Relaxed structures from a DFT study of the ligand transfer F* + Ga(CH3)3 → CH3* + GaF(CH3)2, which hands CH3 to a top Si atom (originally bonded to 3 O and 1 F) on α-cristobalite SiO2(101) with 4.9 F per nm²

They can include metastable forms and reference structures, such as a clean host or a free molecule. Learned potentials proposed many of the starting structures, and made any amorphous part.

A slab (C3F8GaH17O56Si32), relaxed in r2SCAN+rVV10 with the first 40 atoms held:
117
Lattice="12.8567 0 0 -2.0524 12.6918 0 0 0 25" pbc="T T F"
H 7.08 2.814 6
H 3.353 5.987 6
H -0.375 9.16 6
H 8.755 12.333 6
H 1.73 0.184 6.474
H 10.859 3.357 6.474
H 7.132 6.53 6.474
H 3.405 9.703 6.474
O 5.86 1.102 7.332
O 2.133 4.275 7.332
O 11.262 7.448 7.332
O 7.535 10.621 7.332
Si 6.589 2.542 7.355
Si 2.862 5.715 7.355
Si -0.866 8.888 7.355
Si 8.264 12.061 7.355
Si 2.254 0.295 7.843
O 9.267 0.518 7.774
Si 11.383 3.467 7.843
O 5.539 3.691 7.774
Si 7.656 6.64 7.843
O 1.812 6.864 7.774
Si 3.929 9.813 7.843
O 10.941 10.037 7.774
O 0 2.816 7.898
O 9.129 5.989 7.898
O 5.402 9.162 7.898
O 1.675 12.335 7.898
Si 5.232 0.017 8.345
O 2.383 1.84 8.29
Si 1.505 3.19 8.345
O 11.512 5.013 8.29
Si 10.634 6.363 8.345
O 7.785 8.186 8.29
Si 6.907 9.536 8.345
O 4.058 11.358 8.29
O 7.806 2.577 8.414
O 4.078 5.75 8.414
O 0.351 8.923 8.414
O 9.481 12.096 8.414
Si 9.103 1.719 8.845
Si 5.377 4.893 8.844
Si 1.649 8.065 8.846
Si 10.778 11.237 8.845
O 10.408 2.673 8.866
O 6.681 5.846 8.865
O 2.953 9.02 8.865
O -0.775 12.193 8.866
O 5.26 0.648 9.834
O 1.532 3.818 9.834
O 10.667 6.993 9.832
O 6.938 10.161 9.834
O 8.899 1.123 10.329
O 5.175 4.303 10.331
O 1.451 7.472 10.332
O 10.577 10.64 10.329
Si 4.713 0.352 11.321
O 0.243 2.099 11.319
Si 0.982 3.535 11.324
O 9.391 5.269 11.315
Si 10.119 6.711 11.322
O 5.659 8.43 11.313
Si 6.388 9.872 11.324
O 1.925 11.606 11.301
O 9.067 7.86 11.738
O 5.338 11.024 11.74
Si 9.514 1.266 11.818
O 3.654 1.491 11.753
Si 5.798 4.443 11.818
O -0.058 4.689 11.751
Si 2.065 7.619 11.823
Si -1.667 10.787 11.818
O 10.985 0.604 11.874
O 7.271 3.79 11.87
O 3.536 6.961 11.883
O -0.195 10.128 11.881
O 9.663 2.817 12.242
O 2.206 9.17 12.247
O -1.522 12.34 12.237
Si 12.489 0.98 12.303
Si 8.777 4.157 12.304
O 5.926 5.988 12.263
Si 5.041 7.33 12.318
Si 1.311 10.503 12.302
O 5.927 0.391 12.382
O 2.207 3.567 12.376
O 11.334 6.755 12.382
O 7.604 9.919 12.383
O 8.533 0.487 12.828
Si 3.512 2.723 12.783
O 4.831 3.63 12.817
Si -0.221 5.906 12.802
O 1.081 6.845 12.831
Si 8.907 9.068 12.797
O 10.21 10.01 12.831
Si 5.179 12.235 12.797
F 12.516 1.545 13.769
F 8.804 4.725 13.768
F 5.084 7.928 13.769
F 1.343 11.089 13.76
F 3.303 2.153 14.241
F -0.434 5.333 14.243
F 8.701 8.484 14.235
F 4.971 11.657 14.237
H 2.866 5.332 14.319
H 4.462 5.392 15.106
C 3.389 5.285 15.277
H 0.496 3.356 15.6
H 3.059 6.158 15.85
Ga 2.955 3.656 16.307
C 1.092 3.081 16.47
H 1.02 2.002 16.619
H 5.325 2.781 16.774
C 4.386 2.793 17.33
H 0.637 3.562 17.34
H 4.133 1.771 17.615
H 4.567 3.356 18.25

A slab (C3F8GaH17O56Si32), relaxed in r2SCAN+rVV10 with the first 40 atoms held:
117
Lattice="12.8567 0 0 -2.0524 12.6918 0 0 0 25" pbc="T T F"
H 7.08 2.814 6
H 3.353 5.987 6
H -0.375 9.16 6
H 8.755 12.333 6
H 1.73 0.184 6.474
H 10.859 3.357 6.474
H 7.132 6.53 6.474
H 3.405 9.703 6.474
O 5.86 1.102 7.332
O 2.133 4.275 7.332
O 11.262 7.448 7.332
O 7.535 10.621 7.332
Si 6.589 2.542 7.355
Si 2.862 5.715 7.355
Si -0.866 8.888 7.355
Si 8.264 12.061 7.355
Si 2.254 0.295 7.843
O 9.267 0.518 7.774
Si 11.383 3.467 7.843
O 5.539 3.691 7.774
Si 7.656 6.64 7.843
O 1.812 6.864 7.774
Si 3.929 9.813 7.843
O 10.941 10.037 7.774
O 0 2.816 7.898
O 9.129 5.989 7.898
O 5.402 9.162 7.898
O 1.675 12.335 7.898
Si 5.232 0.017 8.345
O 2.383 1.84 8.29
Si 1.505 3.19 8.345
O 11.512 5.013 8.29
Si 10.634 6.363 8.345
O 7.785 8.186 8.29
Si 6.907 9.536 8.345
O 4.058 11.358 8.29
O 7.806 2.577 8.414
O 4.078 5.75 8.414
O 0.351 8.923 8.414
O 9.481 12.096 8.414
Si 9.104 1.719 8.845
Si 5.377 4.893 8.844
Si 1.649 8.064 8.846
Si 10.779 11.237 8.845
O 10.408 2.674 8.866
O 6.681 5.846 8.865
O 2.953 9.02 8.865
O -0.774 12.193 8.866
O 5.261 0.647 9.834
O 1.532 3.817 9.834
O 10.668 6.993 9.833
O 6.937 10.162 9.835
O 8.902 1.123 10.33
O 5.175 4.303 10.33
O 1.45 7.471 10.332
O 10.577 10.642 10.33
Si 4.711 0.346 11.32
O 0.243 2.093 11.312
Si 0.981 3.53 11.322
O 9.393 5.264 11.311
Si 10.12 6.706 11.323
O 5.66 8.424 11.307
Si 6.387 9.868 11.323
O 1.924 11.599 11.294
O -0.06 4.683 11.749
O 9.068 7.854 11.741
O 5.335 11.016 11.743
Si 9.513 1.264 11.821
O 3.649 1.483 11.75
Si 5.796 4.439 11.817
Si 2.064 7.615 11.822
Si -1.668 10.786 11.821
O 10.984 0.604 11.885
O 7.27 3.789 11.867
O 3.535 6.959 11.881
O -0.197 10.126 11.884
O 9.66 2.815 12.247
O 2.203 9.166 12.249
O -1.524 12.339 12.244
Si 12.491 0.981 12.306
Si 8.775 4.156 12.303
O 5.923 5.984 12.267
Si 5.04 7.328 12.316
Si 1.311 10.5 12.3
O 5.922 0.384 12.383
O 2.205 3.56 12.375
O 11.335 6.748 12.383
O 7.602 9.912 12.383
O 8.529 0.483 12.826
Si 3.51 2.715 12.78
O 4.831 3.621 12.811
Si -0.221 5.898 12.802
O 1.081 6.837 12.83
Si 8.906 9.064 12.799
O 10.208 10.007 12.83
Si 5.177 12.229 12.798
F 12.527 1.557 13.768
F 8.8 4.73 13.765
F 5.083 7.934 13.764
F 1.347 11.093 13.756
F 3.304 2.146 14.239
F -0.431 5.32 14.243
F 8.7 8.482 14.238
F 4.97 11.654 14.239
H 2.854 5.316 14.34
H 4.498 5.382 15.02
C 3.439 5.278 15.261
H 0.553 3.415 15.799
H 3.149 6.155 15.848
Ga 3.072 3.658 16.329
H 1.19 1.945 16.559
C 1.23 3.036 16.565
H 4.827 1.873 16.741
C 4.549 2.785 17.278
H 5.436 3.416 17.344
H 0.85 3.365 17.536
H 4.258 2.484 18.286

A slab (C3F8GaH17O56Si32), relaxed in r2SCAN+rVV10 with the first 40 atoms held:
117
Lattice="12.8567 0 0 -2.0524 12.6918 0 0 0 25" pbc="T T F"
H 7.08 2.814 6
H 3.353 5.987 6
H -0.375 9.16 6
H 8.755 12.333 6
H 1.73 0.184 6.474
H 10.859 3.357 6.474
H 7.132 6.53 6.474
H 3.405 9.703 6.474
O 5.86 1.102 7.332
O 2.133 4.275 7.332
O 11.262 7.448 7.332
O 7.535 10.621 7.332
Si 6.589 2.542 7.355
Si 2.862 5.715 7.355
Si -0.866 8.888 7.355
Si 8.264 12.061 7.355
Si 2.254 0.295 7.843
O 9.267 0.518 7.774
Si 11.383 3.467 7.843
O 5.539 3.691 7.774
Si 7.656 6.64 7.843
O 1.812 6.864 7.774
Si 3.929 9.813 7.843
O 10.941 10.037 7.774
O 0 2.816 7.898
O 9.129 5.989 7.898
O 5.402 9.162 7.898
O 1.675 12.335 7.898
Si 5.232 0.017 8.345
O 2.383 1.84 8.29
Si 1.505 3.19 8.345
O 11.512 5.013 8.29
Si 10.634 6.363 8.345
O 7.785 8.186 8.29
Si 6.907 9.536 8.345
O 4.058 11.358 8.29
O 7.806 2.577 8.414
O 4.078 5.75 8.414
O 0.351 8.923 8.414
O 9.481 12.096 8.414
Si 9.104 1.718 8.845
Si 5.377 4.892 8.845
Si 1.648 8.065 8.845
Si 10.779 11.238 8.845
O 10.407 2.673 8.865
O 6.681 5.847 8.866
O 2.953 9.019 8.866
O -0.774 12.193 8.865
O 5.271 0.644 9.833
O 1.533 3.821 9.833
O 10.664 6.991 9.834
O 6.937 10.168 9.832
O 8.901 1.121 10.329
O 5.179 4.303 10.334
O 1.438 7.472 10.329
O 10.579 10.644 10.331
Si 4.712 0.377 11.321
O 0.236 2.116 11.322
Si 0.981 3.55 11.324
O 9.369 5.286 11.324
Si 10.113 6.72 11.326
O 5.642 8.454 11.31
Si 6.381 9.892 11.322
O 1.908 11.639 11.321
O 3.675 1.548 11.711
O -0.06 4.71 11.736
O 9.069 7.879 11.735
O 5.337 11.049 11.735
Si 9.512 1.274 11.819
Si 5.786 4.46 11.823
Si 2.052 7.629 11.816
Si -1.668 10.802 11.821
O 10.983 0.616 11.886
O 7.257 3.804 11.907
O 3.522 6.964 11.87
O -0.199 10.14 11.892
O 9.658 2.829 12.228
O 2.205 9.184 12.226
O -1.522 12.357 12.232
Si 12.489 0.996 12.309
Si 8.772 4.166 12.315
O 5.916 6.011 12.253
Si 5.023 7.349 12.304
Si 1.31 10.516 12.308
O 5.921 0.412 12.388
O 2.199 3.589 12.381
O 11.326 6.76 12.388
O 7.595 9.928 12.384
O 8.528 0.506 12.834
Si 3.5 2.736 12.79
O 4.805 3.682 12.839
Si -0.224 5.913 12.802
O 1.073 6.862 12.836
Si 8.903 9.085 12.797
O 10.202 10.033 12.833
Si 5.174 12.253 12.8
F 12.522 1.557 13.776
F 8.829 4.721 13.783
F 5.036 7.939 13.76
F 1.352 11.075 13.776
F 3.284 2.111 14.209
F -0.431 5.323 14.237
F 8.7 8.5 14.235
F 4.969 11.661 14.235
H 3.287 5.543 14.491
H 7.045 6.351 14.841
H 6.425 2.495 14.928
C 3.452 5.134 15.494
H 2.766 4.298 15.633
Ga 5.345 4.649 15.728
C 6.668 6.094 15.834
C 5.98 2.797 15.883
H 5.191 2.083 16.12
H 3.178 5.929 16.192
H 6.236 7.004 16.253
H 7.533 5.798 16.43
H 6.768 2.723 16.635

A slab (CF7H11O56Si32), relaxed in r2SCAN+rVV10 with the first 40 atoms held:
107
Lattice="12.8567 0 0 -2.0524 12.6918 0 0 0 25" pbc="T T F"
H 7.08 2.814 6
H 3.353 5.987 6
H -0.375 9.16 6
H 8.755 12.333 6
H 1.73 0.184 6.474
H 10.859 3.357 6.474
H 7.132 6.53 6.474
H 3.405 9.703 6.474
O 5.86 1.102 7.332
O 2.133 4.275 7.332
O 11.262 7.448 7.332
O 7.535 10.621 7.332
Si 6.589 2.542 7.355
Si 2.862 5.715 7.355
Si -0.866 8.888 7.355
Si 8.264 12.061 7.355
Si 2.254 0.295 7.843
O 9.267 0.518 7.774
Si 11.383 3.467 7.843
O 5.539 3.691 7.774
Si 7.656 6.64 7.843
O 1.812 6.864 7.774
Si 3.929 9.813 7.843
O 10.941 10.037 7.774
O 0 2.816 7.898
O 9.129 5.989 7.898
O 5.402 9.162 7.898
O 1.675 12.335 7.898
Si 5.232 0.017 8.345
O 2.383 1.84 8.29
Si 1.505 3.19 8.345
O 11.512 5.013 8.29
Si 10.634 6.363 8.345
O 7.785 8.186 8.29
Si 6.907 9.536 8.345
O 4.058 11.358 8.29
O 7.806 2.577 8.414
O 4.078 5.75 8.414
O 0.351 8.923 8.414
O 9.481 12.096 8.414
Si 9.104 1.719 8.844
Si 5.376 4.89 8.847
Si 1.649 8.065 8.845
Si 10.779 11.238 8.844
O 10.407 2.674 8.866
O 6.68 5.846 8.865
O 2.953 9.02 8.866
O -0.774 12.192 8.866
O 5.266 0.649 9.831
O 1.54 3.82 9.832
O 10.664 6.989 9.835
O 6.936 10.164 9.834
O 8.906 1.123 10.33
O 5.17 4.295 10.329
O 1.447 7.477 10.332
O 10.573 10.645 10.33
Si 4.696 0.384 11.318
O 0.232 2.115 11.308
Si 0.994 3.544 11.324
O 9.353 5.285 11.317
Si 10.107 6.714 11.323
O 5.644 8.45 11.321
Si 6.382 9.887 11.323
O 1.911 11.631 11.305
O 3.656 1.535 11.73
O -0.057 4.705 11.723
O 9.07 7.879 11.734
O 5.335 11.043 11.735
Si 9.508 1.282 11.822
Si 5.765 4.437 11.826
Si 2.054 7.63 11.823
Si -1.672 10.8 11.818
O 10.979 0.623 11.903
O 7.243 3.783 11.889
O 3.524 6.97 11.894
O -0.202 10.139 11.887
O 9.648 2.835 12.238
O 5.921 5.995 12.237
O 2.199 9.184 12.242
O -1.525 12.355 12.234
Si 12.492 0.999 12.3
Si 8.748 4.166 12.305
Si 5.036 7.332 12.309
Si 1.307 10.519 12.297
O 5.912 0.406 12.384
O 2.191 3.574 12.396
O 11.318 6.744 12.389
O 7.596 9.929 12.386
O 8.521 0.507 12.83
O 4.789 3.671 12.841
Si -0.225 5.903 12.789
O 1.067 6.86 12.834
Si 8.904 9.083 12.795
O 10.203 10.031 12.834
Si 5.168 12.254 12.789
Si 3.483 2.699 12.869
F 12.55 1.56 13.771
F 8.786 4.732 13.772
F 5.076 7.9 13.775
F 1.34 11.099 13.762
F -0.422 5.309 14.227
F 8.7 8.497 14.234
F 4.959 11.674 14.232
C 3.248 2.002 14.542
H 2.381 1.34 14.572
H 4.124 1.427 14.847
H 3.09 2.797 15.273
